Relaxed surfaces of Ge3SeS2 (P3m1)

Miller indices refer to the conventional cell with roughly a = 3.8 Å, c = 10.0 Å. A slab's termination, or an adsorbate's site, needn't be the most stable one. Unless it was free, the lattice is the bulk crystal's, which may come from another functional.

A (11-22) slab (36 Ge, 24 S and 12 Se atoms), relaxed in r2SCAN+rVV10 with the first 28 atoms held:
72
Lattice="10.6843 0 0 0 13.3531 0 0 0 24.6853" pbc="T T F"
Se 2.976 0 10.545
Se 2.976 6.677 10.545
Ge 8.595 3.338 10.652
Ge 8.595 10.015 10.652
S 9.796 5.564 11.117
S 9.796 12.24 11.117
Ge 4.89 2.226 11.285
Ge 4.89 8.902 11.285
S 6.087 4.451 11.749
S 6.087 11.128 11.749
Ge 0.936 1.113 11.822
Ge 0.936 7.789 11.822
Se 2.281 3.338 12.343
Se 2.281 10.015 12.343
Ge 7.9 0 12.45
Ge 7.9 6.677 12.45
S 9.101 2.226 12.914
S 9.101 8.902 12.914
Ge 4.194 5.564 13.083
Ge 4.194 12.24 13.083
S 5.392 1.113 13.546
S 5.392 7.789 13.546
Ge 0.24 4.451 13.62
Ge 0.24 11.128 13.62
Se 1.585 0 14.14
Se 1.585 6.677 14.14
Ge 7.205 3.338 14.247
Ge 7.205 10.015 14.247
Se 4.611 13.344 7.064
Ge 9.923 10.103 7.335
Ge 9.722 3.353 7.388
S 0.335 5.251 7.693
S 0.348 12.11 7.742
Ge 6.008 1.915 7.793
Ge 6.339 8.788 8.026
Ge 2.688 1.061 8.164
S 7.674 4.497 8.323
S 7.669 10.738 8.317
Ge 2.286 7.871 8.388
Se 3.966 3.335 8.683
Se 3.897 9.861 8.706
Ge 9.248 6.373 8.796
Ge 9.341 13.282 8.902
S 0.178 8.89 9.329
S 10.456 2.171 9.419
Ge 5.692 5.377 9.54
Ge 5.404 12.286 9.532
S 6.644 1.065 10.021
Ge 1.74 4.407 9.954
Ge 1.722 11.022 9.964
S 6.788 7.849 10.169
S 8.469 5.455 14.569
S 8.47 12.182 14.685
Ge 3.356 2.264 14.802
Ge 3.471 8.896 14.835
S 4.788 11.26 15.219
S 4.54 4.509 15.256
Ge 9.716 8.053 15.313
Ge 9.995 1.28 15.456
Ge 5.785 0.006 15.884
Se 0.723 3.424 15.922
Ge 6.236 6.981 15.873
Se 0.552 10.031 15.95
S 7.631 8.887 16.325
S 7.939 2.555 16.418
Ge 2.815 5.808 16.353
Ge 2.299 12.628 16.575
Ge 9.213 4.491 16.749
S 4.106 7.782 16.835
S 3.832 1.083 16.881
Ge 9.394 11.502 16.936
Se 0.109 0.128 17.618

A (10-10) slab (30 Ge, 20 S and 10 Se atoms), relaxed in r2SCAN+rVV10 with the first 32 atoms held:
60
Lattice="7.7094 0 0 0 9.9647 0 0 0 30.5913" pbc="T T F"
Se 0 4.682 11.401
Se 3.855 4.682 11.401
Ge 0 9.962 11.401
Ge 3.855 9.962 11.401
Ge 1.927 3.24 12.514
Ge 5.782 3.24 12.514
S 1.927 8.018 12.514
S 5.782 8.018 12.514
S 0 1.284 13.627
S 3.855 1.284 13.627
Ge 0 6.734 13.627
Ge 3.855 6.734 13.627
Se 1.927 4.682 14.739
Se 5.782 4.682 14.739
Ge 1.927 9.962 14.739
Ge 5.782 9.962 14.739
Ge 0 3.24 15.852
Ge 3.855 3.24 15.852
S 0 8.018 15.852
S 3.855 8.018 15.852
S 1.927 1.284 16.965
S 5.782 1.284 16.965
Ge 1.927 6.734 16.965
Ge 5.782 6.734 16.965
Se 0 4.682 18.078
Se 3.855 4.682 18.078
Ge 0 9.962 18.078
Ge 3.855 9.962 18.078
Ge 1.927 3.24 19.19
Ge 5.782 3.24 19.19
S 1.927 8.018 19.19
S 5.782 8.018 19.19
S 3.859 1.291 7.235
Ge 0.005 6.466 7.38
Se 1.878 4.794 7.961
Se 5.83 4.803 7.97
Ge 2.223 9.947 8.218
Ge 5.49 9.949 8.222
Ge -0.001 3.446 9.021
Ge 3.854 3.393 9.102
S 3.856 8.23 9.129
S 0.004 7.795 9.355
S 1.98 1.257 10.325
S 5.729 1.262 10.333
Ge 1.968 6.703 10.346
Ge 5.746 6.697 10.343
Ge 3.808 6.676 20.235
S 0.072 1.293 20.285
S 3.759 1.273 20.293
Ge 7.571 6.505 20.383
Ge 1.906 9.897 21.287
Se 5.8 4.745 21.369
Ge 5.757 9.343 21.429
Se 1.92 4.361 21.555
S 3.979 7.9 22.347
Ge 3.632 2.633 22.417
Ge 0.174 2.673 22.389
S 7.483 7.85 22.411
S 1.92 1.278 23.349
Ge 5.699 6.537 23.281

A (11-22) slab (54 Ge, 36 S and 18 Se atoms), relaxed in r2SCAN+rVV10 with the first 40 atoms held:
108
Lattice="10.6843 0 0 0 13.3531 0 0 0 30.0779" pbc="T T F"
Se 2.281 3.338 12.343
Se 2.281 10.015 12.343
Ge 7.9 0 12.45
Ge 7.9 6.677 12.45
S 9.101 2.226 12.914
S 9.101 8.902 12.914
Ge 4.194 5.564 13.083
Ge 4.194 12.24 13.083
S 5.392 1.113 13.546
S 5.392 7.789 13.546
Ge 0.24 4.451 13.62
Ge 0.24 11.128 13.62
Se 1.585 0 14.14
Se 1.585 6.677 14.14
Ge 7.205 3.338 14.247
Ge 7.205 10.015 14.247
S 8.405 5.564 14.712
S 8.405 12.24 14.712
Ge 3.499 2.226 14.88
Ge 3.499 8.902 14.88
S 4.697 4.451 15.344
S 4.697 11.128 15.344
Ge 10.229 1.113 15.417
Ge 10.229 7.789 15.417
Se 0.89 3.338 15.938
Se 0.89 10.015 15.938
Ge 6.509 0 16.045
Ge 6.509 6.677 16.045
S 7.71 2.226 16.509
S 7.71 8.902 16.509
Ge 2.803 5.564 16.678
Ge 2.803 12.24 16.678
S 4.001 1.113 17.141
S 4.001 7.789 17.141
Ge 9.534 4.451 17.215
Ge 9.534 11.128 17.215
Se 0.195 0 17.735
Se 0.195 6.677 17.735
Ge 5.814 3.338 17.843
Ge 5.814 10.015 17.843
Se 4.654 0.003 7.024
Ge 9.846 10.116 7.312
Ge 9.591 3.359 7.364
Ge 6.051 2.038 7.747
S 0.306 5.239 7.651
S 0.274 12.132 7.739
Ge 6.204 8.839 7.966
Ge 2.693 1.107 8.111
S 7.564 10.753 8.227
S 7.636 4.58 8.305
Ge 2.238 7.955 8.27
Se 3.974 3.295 8.622
Se 3.81 9.966 8.649
Ge 9.214 6.396 8.767
Ge 9.206 13.306 8.846
S 0.23 8.953 9.252
Ge 5.365 12.4 9.32
S 10.309 2.176 9.376
Ge 5.597 5.58 9.52
Ge 1.386 4.55 9.894
Ge 1.622 11.055 9.858
S 6.606 1.153 9.958
S 6.69 7.842 10.108
Se 2.817 6.687 10.429
Se 3.074 0.051 10.471
Ge 8.496 3.309 10.65
Ge 8.322 10.148 10.741
S 9.856 5.486 11.011
S 9.659 12.276 11.043
Ge 4.718 2.293 11.098
Ge 4.831 8.987 11.319
S 6.014 4.571 11.652
S 6.151 11.052 11.786
Ge 1.007 1.216 11.86
Ge 0.932 7.879 11.861
S 6.975 5.515 18.235
S 7.059 12.062 18.449
Ge 2.024 2.212 18.545
Ge 2.032 8.849 18.477
Ge 8.792 1.105 19.042
Ge 8.867 7.87 19.037
S 3.22 4.419 19.127
S 3.264 11.06 19.065
Se 10.184 3.258 19.542
Ge 5.132 6.667 19.59
Se 10.236 10.071 19.636
Ge 4.893 0.267 19.735
S 6.358 8.767 19.939
S 6.316 2.268 20.142
Ge 1.234 5.615 20.266
Ge 1.347 12.124 20.278
S 2.718 1.258 20.694
S 2.441 7.819 20.681
Ge 7.5 11.427 20.814
Ge 7.865 4.664 20.872
Se 9.29 6.803 21.324
Se 9.048 0.045 21.393
Ge 3.651 3.41 21.397
Ge 4.136 10.367 21.354
S 5.863 5.886 21.801
Ge 0.74 9.087 21.821
S 5.421 12.347 21.751
Ge 0.128 2.634 22.019
Ge 7.091 7.871 22.129
S 1.996 11.086 22.313
Ge 7.225 1.528 22.364
S 1.648 4.439 22.36
Se 8.645 3.517 23.026
